Relaxed point defects in K2MgSe2 (Ibam)

Each is one defect in a periodic cell, named by the atoms that it adds and removes. Nearby atoms may have rearranged, and its site needn't be the most stable one. Unless it was free, the lattice is the bulk crystal's, which may come from another functional.

K in place of one Se atom (K21Mg10Se19, charge +1), relaxed in r2SCAN+rVV10:
50
Lattice="3.5648 -6.5468 9.7637 3.5648 6.5468 9.7637 -10.6945 -6.5468 3.2546" pbc="T T T"
Mg 0.097 0.199 1.464
K -2.231 -1.847 3.178
K -5.154 -4.185 3.474
Mg -0.013 0.071 4.847
Se -9.318 -7.874 6.451
Se -4.928 -5.117 6.532
K -1.223 -4.611 6.544
K 2.316 -1.903 6.516
Se -1.465 -1.342 6.457
K -4.713 -1.808 6.58
Se 1.363 1.413 6.554
K -8.17 -4.675 6.669
Mg -0.08 0.009 8.143
Mg -3.625 -6.574 8.189
K -2.372 -2.014 9.668
Se -5.14 -7.884 9.786
Se -2.267 -5.167 9.829
K 0.951 -4.714 9.792
K -6.029 -4.536 9.808
Se 1.275 -1.48 9.757
K 2.259 1.851 9.798
Se 2.149 5.112 9.764
Se -5.581 -1.176 9.886
Se -1.48 1.381 9.866
Mg -3.679 -6.579 11.434
Mg -0.041 -0.113 11.437
K -3.806 0.524 12.036
K -6.156 -8.719 13.018
Se -2.057 -7.764 13.021
Se 2.175 -5.083 12.953
K -1.11 -4.601 13.019
K 2.556 -1.897 13.049
Se -5.286 -5.456 13.075
K -5.078 -2.36 13.147
Se -1.549 -1.391 13.092
Se 1.439 1.28 13.055
K 4.682 1.903 13.093
Mg -3.65 -6.606 14.661
Mg 0.004 -0.111 14.715
K 1.092 -4.643 16.141
Se -2.289 -5.087 16.21
K 4.662 -1.89 16.35
K -2.553 -1.837 16.278
Se 5.632 1.408 16.299
Se -4.888 -8.038 16.381
Se 1.381 -1.453 16.365
Mg -3.581 -6.507 17.963
K -1.115 -4.387 19.059
K 2.444 -1.885 19.549
Mg -3.611 -6.394 21.263

K in place of one Se atom (K21Mg10Se19, charge +3), relaxed in r2SCAN+rVV10:
50
Lattice="3.5648 -6.5468 9.7637 3.5648 6.5468 9.7637 -10.6945 -6.5468 3.2546" pbc="T T T"
Mg -0.26 -0.458 1.788
K -2.712 -2.147 3.495
Mg 0.107 0.012 4.806
Se -9.074 -7.819 6.366
K 2.31 -1.886 6.43
Se -1.337 -1.389 6.413
Se -4.909 -5.139 6.524
Se 1.466 1.413 6.461
K -1.255 -4.658 6.62
K -8.087 -4.561 6.685
K -4.684 -1.898 6.664
Mg 0.054 0.005 8.094
Mg -3.712 -6.596 8.249
Se 1.368 -1.583 9.68
Se 2.067 5.01 9.728
K 0.846 -4.763 9.792
K -2.233 -1.932 9.77
Se -1.123 1.427 9.845
K 2.39 1.835 9.784
Se -5.205 -7.946 9.899
Se -2.33 -5.202 9.874
K -5.92 -4.426 9.876
Se -5.31 -0.792 10.018
Mg 0.148 -0.131 11.419
K -5.879 -10.613 11.501
Mg -3.718 -6.618 11.51
Se 2.197 -5.226 12.832
K -1.217 -4.713 12.987
K -4.484 -2.026 13.023
Se -1.311 -1.48 13.037
K -2.082 1.796 13.025
Se -2.4 -8.138 13.103
K 2.356 -2.043 13.137
Se 1.559 1.209 13.116
K 4.703 2.004 13.106
Se -4.996 -5.113 13.154
K -6.271 -7.948 13.526
Mg 0.048 -0.117 14.74
Mg -3.577 -6.577 14.754
K 1.207 -4.792 15.902
Se -2.076 -5.152 16.2
K 4.298 -1.993 16.172
K -2.376 -1.941 16.234
Se 5.667 1.391 16.441
Se -4.919 -7.874 16.545
Se 1.172 -1.636 16.487
Mg -3.433 -6.333 17.987
K -0.35 -4.195 18.628
K 2.383 -1.874 19.665
Mg -3.904 -7.024 20.89

K in place of one Se atom (K21Mg10Se19, charge -1, atomic moments summing to 0.8 μB), relaxed in r2SCAN+rVV10:
50
Lattice="3.5648 -6.5468 9.7637 3.5648 6.5468 9.7637 -10.6945 -6.5468 3.2546" pbc="T T T"
Mg -0.021 0.456 1.488
K -5.268 -4.121 3.034
K -2.252 -1.843 3.158
Mg 0.004 0.053 4.816
Se -9.254 -7.776 6.365
Se -5.03 -5.215 6.4
Se -1.403 -1.433 6.43
K -1.161 -4.647 6.478
K -4.71 -1.898 6.487
Se 1.409 1.366 6.529
K -8.19 -4.277 6.88
Mg -3.608 -6.567 8.07
Mg 0.003 -0.109 8.091
Se -4.964 -8.008 9.689
Se -2.351 -5.073 9.72
K -5.992 -4.716 9.746
K 0.897 -4.707 9.744
Se -5.873 -1.469 9.72
Se 1.406 -1.499 9.725
Se -1.333 1.358 9.695
K 2.254 1.871 9.738
K -8.228 -8.439 9.751
K -2.603 -1.835 9.783
Se 2.035 5.139 9.785
Mg 0.004 -0.119 11.335
Mg -3.632 -6.597 11.378
K -5.354 -2.303 12.899
K 2.479 -1.993 12.942
K -5.955 -8.984 13.016
Se -1.958 -7.638 12.995
Se -5.228 -5.418 12.989
K -1.18 -4.555 13.022
Se -1.469 -1.42 12.979
Se 1.42 1.325 12.974
K 4.655 2.001 13.044
Se 1.956 -5.159 13.128
K -3.887 0.457 13.895
Mg -3.635 -6.569 14.636
Mg 0.005 -0.081 14.598
Se 1.446 -1.393 16.245
Se -5.117 -7.742 16.335
Se -2.172 -5.167 16.261
K 1.126 -4.642 16.264
K -2.46 -2 16.307
Se 5.663 1.47 16.317
K 4.779 -1.852 16.381
Mg -3.627 -6.468 17.948
K -1.012 -4.698 19.469
K 2.379 -1.88 19.454
Mg -3.453 -6.291 21.337

K in place of one Se atom (K21Mg10Se19, charge -3), loosely relaxed in r2SCAN+rVV10:
50
Lattice="3.5648 -6.5468 9.7637 3.5648 6.5468 9.7637 -10.6945 -6.5468 3.2546" pbc="T T T"
K -2.067 -1.804 3.009
K -5.265 -4.076 3.478
Mg -10.082 -5.681 4.733
Mg -0.004 0.064 4.85
Se -4.664 -5.019 6.513
K -1.35 -4.556 6.522
Se -1.509 -1.338 6.487
Se -9.461 -8.093 6.628
K 2.239 -2.192 6.558
K -4.728 -1.728 6.597
Se 1.435 1.298 6.591
K -7.804 -4.651 6.943
Mg -3.616 -6.621 8.183
Mg -0.049 -0.085 8.151
Se 2.074 4.983 9.567
Se -5.38 -7.685 9.655
K -2.445 -2.036 9.708
Se 1.276 -1.601 9.793
Se -5.623 -1.164 9.842
Se -1.448 1.3 9.815
K 2.283 1.766 9.762
Se -2.283 -5.243 9.868
K 0.917 -4.907 9.915
K -5.895 -4.469 9.931
Mg -3.664 -6.809 11.432
Mg -0.047 -0.153 11.419
K -3.924 0.562 12.036
K -6.036 -8.984 13.001
Se -5.195 -5.438 13.041
K -1.174 -4.471 13.019
K 2.667 -1.95 12.992
Se 1.442 1.256 12.986
K 4.663 1.798 13.017
Se -1.8 -7.571 13.101
Se 2.103 -5.08 13.051
Se -1.574 -1.344 13.084
K -5.426 -2.213 13.225
Mg -3.575 -6.572 14.65
Mg 0.049 -0.133 14.669
Se 5.22 1.166 16.133
K 0.989 -4.719 16.166
K -2.723 -1.677 16.177
Se -4.789 -8.036 16.341
Se -2.374 -4.956 16.266
K 4.689 -2.013 16.286
Se 1.361 -1.533 16.351
Mg -3.627 -6.446 18.008
K -1.046 -4.173 19.123
K 2.496 -1.987 19.537
Mg -3.716 -6.088 21.263

K in place of one Se atom (K21Mg10Se19, charge +2, atomic moments summing to 0.3 μB), relaxed in r2SCAN+rVV10:
50
Lattice="3.5648 -6.5468 9.7637 3.5648 6.5468 9.7637 -10.6945 -6.5468 3.2546" pbc="T T T"
Mg -0.031 0.007 1.598
K -2.31 -1.888 3.265
K -5.144 -4.194 3.483
Mg 0.009 0.081 4.86
Se -9.267 -7.862 6.448
Se -1.445 -1.339 6.441
Se -4.931 -5.107 6.543
K -1.239 -4.617 6.55
K 2.319 -1.886 6.523
K -4.701 -1.812 6.58
Se 1.374 1.423 6.562
K -8.149 -4.655 6.723
Mg -0.079 0.02 8.144
Mg -3.641 -6.568 8.203
K -2.34 -2.018 9.654
Se -5.146 -7.884 9.817
Se -2.263 -5.168 9.831
K 0.93 -4.698 9.779
K -6.019 -4.533 9.827
Se 1.263 -1.481 9.763
K 2.275 1.836 9.804
Se 2.165 5.105 9.774
Se -5.542 -1.155 9.889
Se -1.474 1.394 9.866
Mg -3.669 -6.573 11.441
Mg -0.048 -0.101 11.438
K -3.824 0.585 12.002
Se 2.212 -5.064 12.922
K -6.192 -8.583 13.021
Se -2.059 -7.774 13.024
K -1.111 -4.587 13.008
K 2.542 -1.872 13.042
Se -5.27 -5.435 13.083
Se -1.581 -1.36 13.086
Se 1.442 1.277 13.061
K 4.675 1.905 13.084
K -4.907 -2.38 13.163
Mg -3.639 -6.603 14.66
Mg -0.013 -0.103 14.72
K 1.092 -4.659 16.118
Se -2.28 -5.081 16.191
K 4.56 -1.917 16.264
K -2.51 -1.84 16.299
Se 5.66 1.416 16.324
Se -4.893 -8.024 16.384
Se 1.331 -1.474 16.368
Mg -3.562 -6.484 17.937
K -1.046 -4.348 18.978
K 2.424 -1.883 19.546
Mg -3.714 -6.591 21.126

K in place of one Mg atom (K21Mg9Se20, charge -1), relaxed in r2SCAN+rVV10:
50
Lattice="3.5648 -6.5468 9.7637 3.5648 6.5468 9.7637 -10.6945 -6.5468 3.2546" pbc="T T T"
K 0.005 0.005 1.625
K -5.981 -4.564 3.206
K -2.397 -1.835 3.222
Mg 0.02 -0.034 4.999
Se -5.012 -5.112 6.513
K -8.285 -4.717 6.502
K -1.099 -4.623 6.492
K -4.671 -1.898 6.471
Se -1.441 -1.42 6.616
Se 1.478 1.333 6.61
Se -9.085 -8.066 6.871
Mg -3.562 -6.477 8.134
Mg 0.027 -0.045 8.194
Se 1.965 5.03 9.397
Se -5.678 -1.416 9.653
Se -4.926 -7.905 9.762
Se -2.115 -5.11 9.756
K 1.161 -4.716 9.767
K -6.024 -4.618 9.78
K -2.449 -1.896 9.798
Se 1.43 -1.438 9.847
Se -1.394 1.38 9.793
K 2.422 1.914 9.769
K -8.167 -8.547 9.915
Mg -3.528 -6.501 11.38
Mg 0.005 0.002 11.424
Se -5.562 -11.581 12.615
K -5.971 -8.452 12.983
Se -2.095 -7.888 12.991
Se -4.974 -5.118 13.001
K 2.412 -1.908 13.049
K -4.725 -1.835 13.048
Se -1.461 -1.341 13.042
Se 1.411 1.43 13.032
K 4.711 1.912 13.009
K -1.143 -4.567 13.063
Se 2 -5.039 13.418
Mg -3.564 -6.545 14.607
Mg -0.03 0.047 14.655
K 4.611 -1.997 16.119
Se -4.984 -7.987 16.187
Se -2.167 -5.165 16.238
Se 5.657 1.332 16.166
K -2.373 -1.926 16.323
Se 1.371 -1.358 16.271
K 1.099 -4.625 16.428
Mg -3.583 -6.59 17.84
K -1.092 -4.625 19.369
K 2.38 -1.928 19.473
Mg -3.578 -6.578 21.031

Mg in place of one Se atom (K20Mg11Se19, charge +2), relaxed in r2SCAN+rVV10:
50
Lattice="3.5648 -6.5468 9.7637 3.5648 6.5468 9.7637 -10.6945 -6.5468 3.2546" pbc="T T T"
Mg 0.138 -0.001 1.607
K -2.32 -1.859 3.203
K -5.727 -4.234 3.556
Mg -0.03 0.12 4.887
Se -1.448 -1.367 6.422
K -1.162 -4.66 6.479
K -4.652 -1.802 6.491
Se -9.278 -7.893 6.594
Se -4.956 -5.041 6.599
K 2.252 -1.834 6.581
Se 1.196 1.53 6.669
K -8.197 -4.639 6.751
Mg -3.62 -6.547 8.175
Mg -0.204 0.012 8.178
K -2.241 -2.29 9.496
K 1.099 -4.752 9.741
Se 2.361 5.126 9.725
Se -5.214 -7.729 9.794
Se -2.055 -5.356 9.79
Se 1.164 -1.443 9.816
Se -5.318 -1.246 9.832
K 2.327 1.809 9.825
K -6.127 -4.514 9.87
Se -1.857 1.251 9.907
Mg -3.622 -6.569 11.424
Mg -0.199 -0.04 11.437
Mg -3.72 0.078 11.487
Se 2.313 -5.016 12.864
K -6.139 -8.68 12.979
Se -2.005 -7.741 13.022
K -1.065 -4.51 12.976
K 2.562 -1.785 13.04
Se -1.914 -1.196 12.996
Se 1.256 1.368 13.005
Se -5.247 -5.47 13.085
K 4.698 1.88 13.138
K -4.962 -2.421 13.335
Mg -3.599 -6.591 14.665
Mg -0.148 0.028 14.682
Se -2.245 -5.047 16.189
K 1.05 -4.635 16.16
Se 1.254 -1.438 16.222
K -2.532 -1.796 16.329
Se -4.845 -7.996 16.435
K 4.618 -1.758 16.358
Se 5.913 1.434 16.395
Mg -3.44 -6.499 17.952
K -1.325 -4.192 19.122
K 2.484 -2.016 19.548
Mg -3.272 -6.457 21.257

Mg in place of one Se atom (K20Mg11Se19, charge +4), relaxed in r2SCAN+rVV10:
50
Lattice="3.5648 -6.5468 9.7637 3.5648 6.5468 9.7637 -10.6945 -6.5468 3.2546" pbc="T T T"
Mg -0.199 -0.23 1.91
K -2.51 -1.965 3.435
K -5.687 -4.254 3.565
Mg 0.006 0.14 4.95
Se -1.402 -1.388 6.435
K -1.154 -4.728 6.486
K -4.688 -1.745 6.519
Se -9.212 -7.824 6.602
Se -4.905 -4.981 6.626
K 2.272 -1.865 6.564
Se 1.28 1.519 6.687
K -8.149 -4.608 6.85
Mg -3.646 -6.574 8.202
Mg -0.117 -0.016 8.156
K -2.164 -2.493 9.308
Se -5.262 -7.71 9.844
Se -2.008 -5.452 9.786
K 1.078 -4.735 9.81
Se 1.175 -1.484 9.824
Se -1.658 1.368 9.839
K 2.378 1.793 9.814
Se 2.366 5.08 9.777
K -6.07 -4.487 9.896
Se -5.232 -1.045 9.961
Mg -3.194 -0.128 11.062
Mg -3.617 -6.573 11.429
Mg -0.075 -0.015 11.439
K -6.219 -8.36 13.025
Se 2.212 -5.037 12.957
K -1.172 -4.494 12.99
K 2.518 -1.825 13.047
Se -1.916 -1.108 12.965
Se 1.326 1.35 13.032
Se -2.073 -7.778 13.055
Se -5.149 -5.305 13.068
K 4.648 1.954 13.06
K -4.913 -2.283 13.337
Mg -3.612 -6.547 14.666
Mg -0.113 0.078 14.72
K 1.024 -4.711 16.144
Se -2.248 -5.004 16.182
K 4.345 -1.857 16.193
Se 1.11 -1.531 16.226
K -2.489 -1.775 16.336
Se -4.869 -7.958 16.441
Se 5.813 1.42 16.392
Mg -3.513 -6.369 17.869
K -1.183 -4.125 19.031
K 2.542 -1.974 19.594
Mg -3.676 -6.783 20.983

Mg in place of one Se atom (K20Mg11Se19, charge -2, atomic moments summing to 0.6 μB), relaxed in r2SCAN+rVV10:
50
Lattice="3.5648 -6.5468 9.7637 3.5648 6.5468 9.7637 -10.6945 -6.5468 3.2546" pbc="T T T"
Mg -0.011 -0.024 1.5
K -5.605 -4.4 3.237
K -2.347 -1.957 3.224
Mg -0.001 -0.08 4.885
Se -4.86 -5.127 6.469
K -1.208 -4.592 6.495
K -4.776 -1.882 6.52
Se -1.506 -1.383 6.547
Se 1.514 1.249 6.488
Se -9.385 -8.103 6.556
K -8.192 -4.654 6.559
Mg -3.521 -6.522 8.118
Mg 0.024 -0.054 8.109
Se -4.96 -7.862 9.727
K -5.957 -4.636 9.739
Se -5.807 -1.457 9.728
Se 1.387 -1.456 9.745
Se -1.338 1.378 9.713
K 2.408 1.887 9.743
K -8.195 -8.696 9.825
Se -2.167 -5.074 9.753
K 1.119 -4.699 9.792
K -2.529 -1.829 9.802
Se 1.879 4.998 9.777
Mg -3.534 -6.497 11.392
Mg 0.015 -0.055 11.365
K 2.52 -2.053 12.932
Mg -5.385 -11.443 12.987
K -6.056 -8.237 12.999
Se -1.976 -7.717 13.024
Se -4.98 -5.109 13.011
K -1.067 -4.601 13.02
K -4.633 -1.872 13.012
Se -1.34 -1.454 13.015
Se 1.464 1.314 12.989
K 4.675 1.828 13.028
Se 2.086 -5.254 13.103
Mg -3.54 -6.498 14.645
Mg 0.061 -0.076 14.629
Se -4.938 -7.925 16.245
K -2.533 -1.802 16.239
Se -2.216 -5.069 16.323
K 1.087 -4.671 16.253
K 4.712 -2.027 16.311
Se 1.448 -1.437 16.286
Se 5.467 1.214 16.256
Mg -3.63 -6.534 17.95
K -1.035 -4.612 19.449
K 2.299 -1.946 19.542
Mg -3.634 -6.557 21.289

Mg in place of one Se atom (K20Mg11Se19, charge -4), relaxed in r2SCAN+rVV10:
50
Lattice="3.5648 -6.5468 9.7637 3.5648 6.5468 9.7637 -10.6945 -6.5468 3.2546" pbc="T T T"
Mg 0.204 -0.102 1.542
K -2.317 -1.925 3.226
K -5.644 -4.414 3.28
Se 1.165 -1.767 3.537
Mg -0.022 -0.098 4.963
Se -4.799 -5.132 6.465
K -1.256 -4.49 6.455
K -4.848 -1.88 6.485
Se 1.562 1.193 6.528
K -8.195 -4.58 6.607
Se -1.628 -1.302 6.615
Mg -3.468 -6.534 8.1
Mg 0.013 -0.056 8.134
Se -5.857 -1.493 9.648
Se -4.935 -7.844 9.69
Se -2.131 -5.066 9.743
K -5.941 -4.658 9.698
Se -1.33 1.401 9.736
K -2.561 -1.822 9.781
Se 1.359 -1.475 9.759
K 2.393 1.919 9.755
Se 1.891 5.024 9.799
K -8.143 -8.883 9.906
K 1.185 -4.733 9.854
Mg -3.521 -6.478 11.366
Mg -0.002 -0.068 11.374
K -4.571 -1.844 12.818
K -6.07 -8.202 12.947
K 2.568 -2.091 12.896
Mg -5.411 -11.4 13.039
Se -1.963 -7.687 13.009
Se -4.975 -5.076 12.964
K -0.999 -4.614 13.011
Se -1.294 -1.5 13.031
Se 1.419 1.333 12.981
K 4.602 1.718 12.98
Se 2.144 -5.259 13.141
Mg -3.532 -6.439 14.615
Mg 0.1 -0.121 14.636
Se -4.918 -7.898 16.175
K -2.721 -1.694 16.179
Se 5.293 1.102 16.163
Se -2.252 -4.998 16.319
K 1.043 -4.623 16.276
K 4.78 -2.078 16.347
Se 1.533 -1.422 16.296
Mg -3.665 -6.509 17.926
K -1.013 -4.606 19.479
K 2.324 -1.941 19.554
Mg -3.598 -6.402 21.262

Mg in place of one Se atom (K20Mg11Se19, charge +3, atomic moments summing to 0.2 μB), relaxed in r2SCAN+rVV10:
50
Lattice="3.5648 -6.5468 9.7637 3.5648 6.5468 9.7637 -10.6945 -6.5468 3.2546" pbc="T T T"
Mg -0.029 -0.112 1.758
K -2.402 -1.907 3.301
K -5.749 -4.242 3.557
Mg -0.018 0.133 4.918
Se -1.432 -1.372 6.424
K -1.157 -4.68 6.479
K -4.657 -1.786 6.486
Se -9.253 -7.873 6.607
Se -4.954 -5.019 6.609
K 2.265 -1.834 6.58
Se 1.224 1.535 6.681
K -8.189 -4.625 6.8
Mg -3.631 -6.55 8.181
Mg -0.171 0.004 8.165
K -2.187 -2.369 9.41
Se 2.378 5.119 9.734
Se -5.223 -7.724 9.813
Se -2.04 -5.392 9.789
K 1.083 -4.739 9.764
Se 1.165 -1.453 9.819
K 2.341 1.804 9.826
K -6.11 -4.514 9.883
Se -5.273 -1.205 9.868
Se -1.796 1.291 9.874
Mg -3.484 -0.036 11.273
Mg -3.619 -6.572 11.431
Mg -0.161 -0.03 11.435
Se 2.287 -5.004 12.899
K -6.188 -8.551 12.992
Se -2.023 -7.752 13.033
K -1.095 -4.509 12.982
K 2.554 -1.779 13.048
Se -1.923 -1.169 12.977
Se 1.269 1.368 13.009
Se -5.219 -5.419 13.085
K 4.676 1.895 13.114
K -4.931 -2.38 13.35
Mg -3.6 -6.577 14.666
Mg -0.146 0.062 14.693
Se -2.241 -5.034 16.187
K 1.043 -4.647 16.159
Se 1.205 -1.454 16.213
K -2.511 -1.791 16.336
K 4.519 -1.779 16.302
Se -4.846 -7.982 16.446
Se 5.915 1.439 16.406
Mg -3.453 -6.457 17.919
K -1.298 -4.173 19.104
K 2.486 -1.999 19.555
Mg -3.397 -6.584 21.151

Mg in place of one Se atom (K20Mg11Se19, charge +1, atomic moments summing to 0.4 μB), relaxed in r2SCAN+rVV10:
50
Lattice="3.5648 -6.5468 9.7637 3.5648 6.5468 9.7637 -10.6945 -6.5468 3.2546" pbc="T T T"
Mg 0.049 0.171 1.574
K -2.297 -1.872 3.187
K -5.676 -4.234 3.54
Mg -0.053 0.084 4.889
Se -9.333 -7.862 6.534
K -1.145 -4.705 6.494
K -4.633 -1.803 6.51
Se -1.405 -1.434 6.458
Se -4.955 -5.067 6.58
K 2.265 -1.864 6.552
Se 1.268 1.479 6.615
K -8.209 -4.659 6.697
Mg -3.627 -6.56 8.169
Mg -0.125 -0.014 8.161
K -2.255 -2.237 9.55
Se 2.293 5.108 9.735
Se -5.224 -7.728 9.786
Se -2.101 -5.327 9.789
K 1.068 -4.744 9.78
K -6.086 -4.504 9.846
Se 1.237 -1.454 9.821
Se -1.722 1.26 9.819
K 2.332 1.817 9.814
Se -5.366 -1.227 9.864
Mg -3.636 -6.572 11.428
Mg -0.155 -0.043 11.416
Mg -3.716 0.237 11.476
K -6.069 -8.798 12.963
Se -2.019 -7.742 13.028
Se 2.103 -5.089 13.017
K -1.161 -4.507 13.014
K 2.553 -1.872 13.03
Se -1.869 -1.205 12.971
Se 1.291 1.343 13.02
Se -5.222 -5.426 13.086
K 4.703 1.898 13.126
K -5.051 -2.316 13.264
Mg -3.616 -6.598 14.673
Mg -0.137 -0.013 14.667
Se -2.256 -5.066 16.205
K 1.062 -4.669 16.193
Se 1.266 -1.456 16.244
K -2.58 -1.798 16.295
Se -4.859 -8 16.437
K 4.673 -1.793 16.395
Se 5.864 1.432 16.382
Mg -3.455 -6.512 17.987
K -1.246 -4.182 19.082
K 2.507 -1.992 19.563
Mg -3.275 -6.309 21.368

Mg in place of one Se atom (K20Mg11Se19, charge -3, atomic moments summing to 0.3 μB), relaxed in r2SCAN+rVV10:
50
Lattice="3.5648 -6.5468 9.7637 3.5648 6.5468 9.7637 -10.6945 -6.5468 3.2546" pbc="T T T"
Mg 0.049 0.088 1.554
K -2.309 -1.95 3.215
K -5.593 -4.385 3.252
Mg -0.013 -0.08 4.915
Se -4.808 -5.141 6.474
K -1.253 -4.576 6.473
K -4.804 -1.883 6.491
Se 1.534 1.209 6.516
Se -9.441 -8.146 6.61
K -8.146 -4.576 6.622
Se -1.533 -1.383 6.579
Mg -3.487 -6.559 8.108
Mg 0.032 -0.088 8.126
Se -5.874 -1.529 9.648
Se -4.935 -7.88 9.719
Se -2.142 -5.086 9.738
K -5.947 -4.688 9.717
Se -1.312 1.375 9.715
K 2.401 1.889 9.75
K -8.173 -8.773 9.841
K 1.139 -4.726 9.779
K -2.589 -1.828 9.802
Se 1.388 -1.484 9.772
Se 1.954 5.024 9.794
Mg -3.515 -6.502 11.374
Mg 0.004 -0.076 11.37
K 2.554 -2.097 12.925
Mg -5.343 -11.428 13.022
K -6.04 -8.255 12.993
Se -1.954 -7.686 13.021
Se -4.973 -5.094 12.968
K -1.087 -4.566 13.019
K -4.723 -1.846 12.999
Se -1.387 -1.439 13.015
Se 1.446 1.298 12.984
K 4.636 1.815 13.011
Se 2.021 -5.263 13.177
Mg -3.538 -6.457 14.628
Mg 0.068 -0.113 14.626
Se -4.959 -7.871 16.198
K -2.607 -1.749 16.221
Se 5.364 1.173 16.2
Se -2.239 -5.026 16.321
K 1.054 -4.681 16.294
K 4.774 -2.049 16.336
Se 1.48 -1.463 16.273
Mg -3.658 -6.511 17.931
K -1 -4.624 19.446
K 2.359 -1.947 19.545
Mg -3.568 -6.432 21.24

One interstitial Mg atom (K48Mg25Se48, charge +2), relaxed in r2SCAN+rVV10:
121
Lattice="10.6945 -6.5468 -9.7637 -10.6945 -6.5468 -9.7637 7.1297 13.0936 -6.5091" pbc="T T T"
Mg 7.101 -0.052 -24.402
K 4.668 -1.967 -22.876
Se 5.69 1.394 -22.823
K 9.514 1.864 -22.768
Mg 3.545 -6.644 -21.17
Mg 6.99 -0.011 -21.146
K 2.187 -2.36 -19.808
K 4.949 2.318 -19.812
K 1.076 -8.571 -19.548
Se 2.037 -5.4 -19.503
K 5.985 -4.666 -19.53
Se 8.384 1.358 -19.494
K 11.773 1.861 -19.528
Se 5.301 -1.288 -19.419
Se 1.836 1.236 -19.429
Mg 3.578 -6.71 -17.913
Mg 0.145 -0.021 -17.902
Mg 3.57 -0.021 -17.901
Mg 6.99 -0.024 -17.898
Se 1.835 -1.28 -16.376
Se 5.303 1.242 -16.376
K -1.114 -8.404 -16.324
Se 5.111 -5.4 -16.319
Se -2.11 -5.116 -16.3
K 1.178 -4.669 -16.281
K 8.342 -4.72 -16.261
K -2.47 -1.897 -16.271
Se 8.392 -1.404 -16.304
Se 12.811 1.344 -16.271
Se -1.252 1.366 -16.306
K 9.589 1.914 -16.295
K -1.176 4.64 -16.263
K 5.95 4.627 -16.267
K 13.155 4.581 -16.308
Se 16.414 5.102 -16.284
Se 9.224 5.172 -16.261
Se 2.055 5.344 -16.286
Se 2.134 -8.012 -16.248
K 4.955 -2.361 -15.991
K 2.192 2.307 -15.989
Mg 3.614 -6.644 -14.656
Mg 10.711 6.518 -14.653
Mg -3.528 -6.463 -14.635
Mg 0.147 0.008 -14.647
Mg 6.997 -0.035 -14.648
Mg 3.547 6.599 -14.617
Se 2.238 -5.15 -13.066
Se -1.277 -1.429 -13.122
Se 12.792 -1.432 -13.052
Se 8.39 1.437 -13.115
K 11.737 1.796 -13.068
Se 12.119 5.075 -13.064
K 13.151 8.45 -13.118
K -5.949 -8.458 -13.008
K 1.175 -8.436 -13.018
Se 4.979 -8.02 -12.985
Se -2.043 -7.738 -12.974
Se 9.304 -5.195 -13.023
Se -5.003 -5.119 -13.033
K 6.04 -4.745 -12.973
K -1.024 -4.618 -12.992
K -4.623 -1.92 -13.018
K 9.508 -1.943 -13.029
Se 5.705 -1.452 -12.978
Se -5.726 1.359 -12.992
Se 1.441 1.417 -12.97
K -2.431 1.82 -13.028
K 1.043 4.688 -12.953
K 8.263 4.687 -13.008
Se 4.981 5.148 -13.038
Se 2.082 7.89 -12.963
K 6.084 8.422 -13.002
K 2.478 -1.923 -12.92
K 4.675 1.927 -12.913
Se -2.304 5.06 -12.902
Se 9.438 7.968 -12.92
Mg 3.575 -6.576 -11.391
Mg -3.56 -6.414 -11.372
Mg 0.024 -0.02 -11.384
Mg 7.099 -0.011 -11.385
Mg 3.568 6.52 -11.379
Mg 10.835 6.5 -11.392
Se 5.01 -5.202 -9.766
K 8.29 -4.652 -9.801
K 1.159 -4.634 -9.755
K -2.411 -1.933 -9.759
Se -5.653 -1.43 -9.811
Se 1.447 -1.404 -9.762
Se 8.531 -1.392 -9.779
Se -1.43 1.354 -9.776
K 9.506 1.858 -9.774
K 6.027 4.608 -9.754
Se 5.02 7.886 -9.757
K 8.234 8.429 -9.759
Se -9.282 -5.228 -9.73
Se -2.102 -5.133 -9.707
K -6.065 -4.596 -9.747
K 4.722 -1.952 -9.711
Se 5.7 1.374 -9.743
K 2.441 1.9 -9.712
K -1.093 4.609 -9.731
Se 2.136 5.133 -9.747
Se 9.434 5.145 -9.731
Mg 0.013 -0.036 -8.136
Mg 7.131 0.002 -8.117
Mg 3.568 6.523 -8.128
K -4.617 -2.029 -6.517
K 2.485 -1.882 -6.505
Se -1.37 -1.451 -6.506
Se 1.406 1.375 -6.506
K 4.671 1.922 -6.486
K 1.096 4.606 -6.495
Se 5.016 5.159 -6.503
K 6.041 8.424 -6.504
Se 5.778 -1.407 -6.45
Mg 0.033 -0.057 -4.874
Mg 3.56 6.513 -4.878
K -2.432 -1.967 -3.267
Se 1.464 -1.436 -3.24
K 2.43 1.887 -3.244
Mg 0.01 -0.048 -1.632
